Relaxed point defects in Zn2SnO4 (P4122)

Each is one defect in a periodic cell, named by the atoms that it adds and removes. Nearby atoms may have rearranged, and its site needn't be the most stable one. Unless it was free, the lattice is the bulk crystal's, which may come from another functional.

Sn in place of one O atom (O63Sn17Zn32, charge +2), loosely relaxed in r2SCAN:
112
Lattice="6.1333 6.1333 -8.6156 6.1333 -6.1333 -8.6156 -6.1333 6.1333 -8.6156" pbc="T T T"
Zn 4.78 6.133 -23.694
O 6.079 4.562 -23.636
O 4.563 3.194 -21.619
O 4.603 6.083 -21.603
O 7.717 3.213 -21.455
Sn 3.108 4.719 -21.535
Zn 6.151 4.76 -21.548
Zn 4.562 7.674 -20.462
O 2.965 4.551 -19.47
Sn 7.546 3.032 -19.411
O 6.217 4.577 -19.448
O 2.911 1.528 -19.29
O 6.18 1.551 -19.319
O 9.066 1.563 -19.307
O 2.926 7.72 -19.294
Zn 4.6 4.569 -18.305
O 7.702 0.056 -17.28
O 1.552 2.929 -17.317
O 7.751 2.947 -17.346
O 1.548 6.187 -17.29
O 1.566 9.065 -17.291
O 1.602 0.081 -17.212
O 10.73 0.103 -17.177
Zn 0.043 1.375 -17.217
Zn 6.121 1.365 -17.217
Sn 9.196 1.416 -17.239
Sn 3.095 1.472 -17.177
O 4.569 2.92 -17.206
Sn 3.027 7.58 -17.236
O 4.557 0.056 -17.148
O 4.553 6.191 -17.093
Zn 1.488 4.567 -16.153
O 9.372 1.576 -15.167
O 3.12 7.776 -15.151
Zn 4.753 0.032 -15.05
O 6.116 1.513 -15.143
O -0.026 1.572 -15.148
O 3.274 1.659 -15.126
Sn 4.823 3.159 -15.072
O -0.085 7.682 -15.145
Sn -1.427 9.208 -15.067
O 3.223 -1.562 -14.977
O 9.35 -1.579 -14.996
Sn -1.399 3.039 -15.023
O -0.095 4.582 -14.985
Zn -1.388 6.146 -15.024
Zn 4.286 6.175 -15.009
O 3.047 4.596 -14.942
Zn 1.62 1.567 -14.015
Zn 7.706 1.552 -14.019
Zn 1.487 7.685 -13.951
O 4.559 -2.95 -12.996
Zn 6.178 -1.339 -12.967
O -1.62 3.193 -12.972
O 4.514 6.043 -12.983
O -1.635 6.078 -12.952
Sn 3.089 -1.44 -12.912
O 1.594 -0.062 -12.888
O 4.586 -0.075 -12.939
O 7.749 -0.041 -12.868
O 4.502 3.225 -12.882
Sn 2.975 4.65 -12.889
Sn -3.085 4.673 -12.875
Zn -0.045 4.775 -12.885
O 7.745 -2.905 -12.832
O 1.498 3.184 -12.814
O 7.638 3.229 -12.817
O 1.52 6.078 -12.828
Zn 5.945 4.681 -12.624
Zn 4.562 1.549 -11.833
Zn -1.568 7.697 -11.818
Zn 4.574 7.688 -11.829
O 6.296 -1.56 -10.901
Sn 7.619 -3.088 -10.768
O 2.949 -1.593 -10.815
Zn 1.363 0.031 -10.848
Zn 7.571 0.014 -10.788
Sn 1.383 3.075 -10.758
O -3.263 4.572 -10.829
O 0.009 4.564 -10.802
O 2.881 4.558 -10.812
O 6.211 -4.574 -10.714
O 6.178 1.543 -10.679
O 0.026 1.556 -10.698
O 2.893 1.597 -10.695
Sn 7.542 3.044 -10.728
O 6.195 4.584 -10.681
Zn 1.354 6.123 -10.739
Zn 4.749 -1.524 -9.868
Zn -1.59 4.603 -9.659
Zn 4.51 4.593 -9.641
O 1.617 0.049 -8.741
Zn -0.084 1.464 -8.675
O 1.523 2.918 -8.678
O 4.461 -0.014 -8.571
Zn 6.119 1.349 -8.603
Sn 3.065 1.505 -8.649
O 4.425 -3.051 -8.506
O -1.6 2.922 -8.511
O 4.559 2.928 -8.528
Zn 2.753 -1.605 -8.36
Zn -4.558 4.577 -7.509
Zn 1.557 4.594 -7.523
Sn 0.84 -0.693 -6.65
O 3.194 1.581 -6.563
O -0.097 1.475 -6.492
O 3.23 -1.6 -6.361
Sn -1.446 3.079 -6.442
O -0.05 4.538 -6.395
Zn 1.607 1.684 -5.342
O 1.45 -0.14 -4.395
Zn 1.402 -0.012 -2.023

Sn in place of one O atom (O63Sn17Zn32, charge +4), loosely relaxed in r2SCAN:
112
Lattice="6.1333 6.1333 -8.6156 6.1333 -6.1333 -8.6156 -6.1333 6.1333 -8.6156" pbc="T T T"
Zn 4.765 6.136 -23.695
O 6.086 4.577 -23.635
O 4.577 3.21 -21.615
O 4.607 6.096 -21.602
O 7.728 3.223 -21.456
Sn 3.111 4.728 -21.532
Zn 6.149 4.756 -21.548
Zn 4.56 7.682 -20.464
O 2.983 4.547 -19.461
Sn 7.539 3.03 -19.429
O 6.228 4.592 -19.412
O 2.924 1.512 -19.291
O 6.158 1.56 -19.311
O 9.055 1.556 -19.318
O 2.929 7.737 -19.292
Zn 4.603 4.593 -18.289
O 7.737 2.943 -17.359
O 7.675 0.06 -17.274
O 1.573 2.924 -17.315
O 1.555 6.186 -17.276
O 1.577 9.063 -17.296
O 1.592 0.066 -17.183
O 10.724 0.108 -17.18
Zn 0.037 1.377 -17.208
Sn 3.078 1.442 -17.204
Zn 6.134 1.414 -17.205
Sn 9.185 1.407 -17.249
Zn -0.008 7.49 -17.215
Sn 3.039 7.583 -17.225
O 4.582 0.08 -17.138
O 4.557 2.962 -17.084
O 4.552 6.193 -17.091
Zn 1.498 4.564 -16.161
Sn 7.032 5.223 -15.259
O -0.066 1.589 -15.157
O 9.335 1.593 -15.178
Zn 4.774 -0.019 -15.07
O 3.181 1.569 -15.125
O 6.075 1.638 -15.099
Sn -1.449 3.045 -15.056
O -0.07 7.695 -15.149
O 3.151 7.763 -15.143
Sn -1.413 9.221 -15.063
O 3.246 -1.575 -14.977
O 9.355 -1.57 -14.998
Sn 4.61 3.018 -15.023
O -0.13 4.582 -15.014
O 3.197 4.556 -14.963
Zn -1.379 6.18 -15.031
Zn 4.396 6.227 -14.996
Zn 1.523 1.545 -13.993
Zn 7.714 1.585 -13.987
Zn 1.507 7.709 -13.97
O 4.579 -2.942 -12.996
Zn 6.191 -1.34 -12.964
O 4.589 -0.059 -12.958
O -1.645 3.212 -13.011
O 4.572 3.251 -12.977
O -1.647 6.077 -12.981
O 4.523 6.053 -12.97
Sn 3.096 -1.441 -12.916
O 1.593 -0.072 -12.888
O 7.75 -0.025 -12.874
Sn 2.99 4.69 -12.875
Zn -0.051 4.768 -12.906
O 1.516 6.075 -12.859
O 7.755 -2.895 -12.831
O 1.546 3.193 -12.819
O 7.621 3.265 -12.808
Zn 5.971 4.754 -12.592
Zn 4.563 1.53 -11.81
Zn -1.565 7.705 -11.843
O 6.326 -1.556 -10.911
Zn 1.348 0.03 -10.876
Sn 7.638 -3.092 -10.777
O 2.941 -1.563 -10.789
Zn 7.592 0.021 -10.786
Sn 1.385 3.064 -10.752
O 2.897 4.529 -10.818
O -3.278 4.617 -10.84
O 0.007 4.556 -10.824
O 6.239 -4.592 -10.722
O 0.037 1.541 -10.69
O 2.869 1.53 -10.652
O 6.174 1.548 -10.677
Sn 7.541 3.051 -10.728
O 6.188 4.588 -10.677
Zn 1.322 6.125 -10.74
Zn -4.745 6.101 -10.562
Zn 4.795 -1.487 -9.892
Zn -1.579 4.605 -9.653
Zn 4.51 4.588 -9.615
Zn -0.084 1.444 -8.664
O 1.523 2.898 -8.677
O 4.437 -0.022 -8.565
Sn 3.059 1.507 -8.599
O 4.417 -3.041 -8.528
Zn 2.818 -1.631 -8.5
O -1.586 2.928 -8.508
O 4.56 2.92 -8.525
O 1.586 -0.007 -8.406
Zn -4.546 4.554 -7.486
Zn 1.572 4.589 -7.528
O -0.07 1.419 -6.509
O 3.211 1.592 -6.54
O 3.028 -1.573 -6.409
Sn -1.427 3.062 -6.443
O -0.033 4.527 -6.396
Zn 1.591 1.747 -5.395
O 1.431 -0.167 -4.688
Sn 3.036 -1.449 -4.265
Zn -1.549 1.574 -3.198

Sn in place of one O atom (O63Sn17Zn32, charge +3, atomic moments summing to 0.8 μB), loosely relaxed in r2SCAN:
112
Lattice="6.1333 6.1333 -8.6156 6.1333 -6.1333 -8.6156 -6.1333 6.1333 -8.6156" pbc="T T T"
Zn 4.777 6.136 -23.696
O 6.087 4.572 -23.634
O 4.574 3.205 -21.613
O 4.61 6.095 -21.604
O 7.724 3.216 -21.457
Sn 3.114 4.731 -21.529
Zn 6.152 4.759 -21.547
Zn 4.561 7.68 -20.462
O 2.976 4.55 -19.463
Sn 7.539 3.025 -19.422
O 6.229 4.587 -19.425
O 2.914 1.521 -19.289
O 6.167 1.55 -19.32
O 9.059 1.556 -19.317
O 2.928 7.734 -19.292
Zn 4.603 4.582 -18.297
O 7.738 2.929 -17.355
O 7.688 0.049 -17.288
Sn 9.192 1.401 -17.25
O 1.561 2.928 -17.311
O 1.55 6.189 -17.28
O 1.574 9.068 -17.295
O 1.598 0.076 -17.187
O 10.731 0.104 -17.179
Zn 0.04 1.382 -17.207
Zn 6.129 1.389 -17.212
Sn 3.09 1.456 -17.187
O 4.567 2.94 -17.151
Sn 3.035 7.582 -17.227
O 4.57 0.064 -17.144
O 4.555 6.191 -17.097
Zn 1.494 4.567 -16.152
O -0.054 1.59 -15.153
O 9.349 1.585 -15.178
Zn 4.768 -0.005 -15.064
O 6.101 1.548 -15.123
O 3.233 1.615 -15.123
Sn -1.44 3.046 -15.05
O -0.075 7.691 -15.147
O 3.14 7.769 -15.144
Sn -1.416 9.218 -15.063
O 3.242 -1.573 -14.972
O 9.357 -1.571 -14.993
Sn 4.723 3.073 -15.04
O -0.124 4.583 -15.005
O 3.126 4.571 -14.957
Zn -1.384 6.169 -15.027
Zn 4.344 6.199 -15.009
Zn 1.57 1.553 -14.013
Zn 7.711 1.565 -14.006
Zn 1.5 7.694 -13.96
O 4.57 -2.948 -12.991
Zn 6.187 -1.335 -12.962
O -1.643 3.205 -13.001
O 4.522 6.047 -12.979
O -1.643 6.078 -12.971
Sn 3.093 -1.441 -12.908
O 1.594 -0.066 -12.89
O 4.588 -0.07 -12.942
O 7.753 -0.028 -12.865
O 4.532 3.231 -12.915
Sn -3.096 4.683 -12.875
Sn 2.982 4.668 -12.887
Zn -0.051 4.769 -12.903
O 7.751 -2.89 -12.827
O 1.519 3.184 -12.821
O 7.625 3.247 -12.819
O 1.516 6.07 -12.849
Zn 5.955 4.717 -12.607
Zn 4.56 1.537 -11.817
Zn -1.572 7.7 -11.829
O 6.311 -1.555 -10.902
Zn 1.358 0.03 -10.865
Sn 7.628 -3.086 -10.769
O 2.937 -1.574 -10.789
Zn 7.585 0.019 -10.784
Sn 1.381 3.069 -10.756
O 2.887 4.538 -10.818
O -3.278 4.603 -10.835
O 0.002 4.554 -10.824
O 6.23 -4.586 -10.719
O 0.033 1.542 -10.692
O 2.87 1.55 -10.668
O 6.175 1.546 -10.676
Sn 7.539 3.05 -10.734
O 6.192 4.589 -10.681
Zn 1.332 6.118 -10.749
Zn 4.772 -1.48 -9.881
Zn -1.583 4.606 -9.659
Zn 4.508 4.591 -9.63
Zn -0.089 1.459 -8.67
O 1.523 2.912 -8.678
O 4.452 -0.012 -8.562
Zn 6.122 1.356 -8.601
Sn 3.065 1.512 -8.619
O 4.415 -3.042 -8.524
O 1.609 0.021 -8.527
O -1.592 2.928 -8.511
O 4.563 2.929 -8.527
Zn 2.788 -1.638 -8.448
Zn -4.544 4.565 -7.49
Zn 1.567 4.594 -7.524
Sn 0.87 -0.796 -6.644
O -0.071 1.44 -6.504
O 3.205 1.591 -6.549
O 3.089 -1.57 -6.389
Sn -1.428 3.065 -6.441
O -0.034 4.528 -6.39
Zn 1.603 1.74 -5.372
O 1.442 -0.15 -4.59
Zn -1.552 1.563 -3.204
Zn 1.394 -0.026 -1.962

Sn in place of one Zn atom (O64Sn17Zn31, charge +2), loosely relaxed in r2SCAN:
112
Lattice="6.1333 6.1333 -8.6156 6.1333 -6.1333 -8.6156 -6.1333 6.1333 -8.6156" pbc="T T T"
O 6.055 4.602 -23.66
Zn 4.677 6.111 -23.618
O 4.561 3.214 -21.631
O 4.566 6.081 -21.579
O 7.717 3.205 -21.458
Sn 3.07 4.702 -21.539
Zn 6.139 4.753 -21.538
Zn 4.574 7.688 -20.43
O 2.951 4.553 -19.463
Sn 7.569 3.068 -19.392
O 6.203 4.568 -19.447
O 2.923 1.568 -19.297
O 6.194 1.562 -19.32
O 9.074 1.576 -19.277
O 2.922 7.713 -19.297
Zn 4.607 4.598 -18.303
O 1.537 0.095 -17.258
O 1.519 2.879 -17.32
O 7.716 2.937 -17.313
O 1.569 6.186 -17.292
O 1.579 9.061 -17.316
O 4.574 0.031 -17.182
O 10.73 0.09 -17.207
Sn 3.145 1.435 -17.244
Zn 6.134 1.362 -17.232
Sn 9.131 1.437 -17.217
O 4.556 2.938 -17.153
O 4.567 6.193 -17.172
Zn 0.002 7.505 -17.232
Sn 3.072 7.565 -17.226
Zn 7.666 4.597 -16.162
Zn 1.558 4.626 -16.12
Zn 1.564 10.644 -16.116
O -0.062 1.563 -15.177
O 3.195 1.575 -15.186
O 9.346 1.566 -15.165
O 3.209 7.71 -15.159
Zn 4.765 -0.009 -15.065
O 6.074 1.564 -15.145
Sn 4.699 3.067 -15.073
Zn -1.373 6.148 -15.077
Zn 4.756 6.137 -15.079
O -0.052 7.705 -15.137
Sn -1.427 9.2 -15.086
O 3.208 -1.577 -14.999
O 6.077 -1.569 -15.016
O 9.344 -1.565 -14.999
Sn -1.484 3.09 -15.033
O -0.076 4.544 -15.032
O 3.199 4.547 -14.996
O 6.068 4.567 -15.019
Zn 1.609 1.556 -13.959
Zn 7.663 1.561 -13.975
Zn 1.565 7.69 -14.006
O 4.566 -2.93 -13.003
O 4.567 -0.058 -12.975
O -1.587 3.196 -12.997
O 4.555 3.204 -13.007
O -1.568 6.07 -12.986
O 4.57 6.068 -12.97
O 7.723 -2.937 -12.857
Sn 3.074 -1.437 -12.928
Zn 6.132 -1.367 -12.929
O 1.568 -0.067 -12.878
O 7.705 -0.063 -12.864
Sn 3.065 4.695 -12.926
Zn 0.004 4.766 -12.92
Zn 6.131 4.755 -12.927
O 1.571 6.074 -12.875
O 1.57 3.204 -12.845
O 7.709 3.214 -12.835
Zn -1.528 7.694 -11.875
Zn 4.527 7.69 -11.889
Zn 4.573 1.556 -11.842
O 2.936 -1.586 -10.857
O -3.206 4.568 -10.851
O 2.928 4.557 -10.853
Sn 7.621 -3.038 -10.825
O 6.213 -1.588 -10.819
Zn 1.381 0.004 -10.771
Zn 7.512 0.015 -10.772
Sn 1.432 3.059 -10.768
Sn 7.565 3.065 -10.765
O 0.061 4.563 -10.834
O 6.216 4.602 -10.806
Zn 1.371 6.124 -10.785
O 6.201 -4.569 -10.671
O 0.061 1.562 -10.714
O 2.928 1.576 -10.69
O 6.19 1.572 -10.712
Zn 4.577 -1.504 -9.735
Zn -1.544 4.54 -9.699
Zn 4.573 4.508 -9.736
O 1.57 0.059 -8.677
O 1.581 2.922 -8.703
O 1.564 6.166 -8.666
Sn 6.129 -4.705 -8.615
O 4.568 0.053 -8.558
Zn 0.002 1.372 -8.616
Sn 3.065 1.432 -8.623
O 4.616 -3.248 -8.535
O -1.577 2.921 -8.531
O 4.558 2.927 -8.535
Zn 1.548 4.54 -7.535
O 3.217 1.579 -6.553
O -0.058 1.562 -6.519
Sn -1.428 3.061 -6.464
O 3.188 -1.582 -6.386
Zn 1.564 1.554 -5.421
Sn 3.065 -1.431 -4.312
O 1.571 -0.052 -4.271
Zn 1.463 -0.023 -2.232
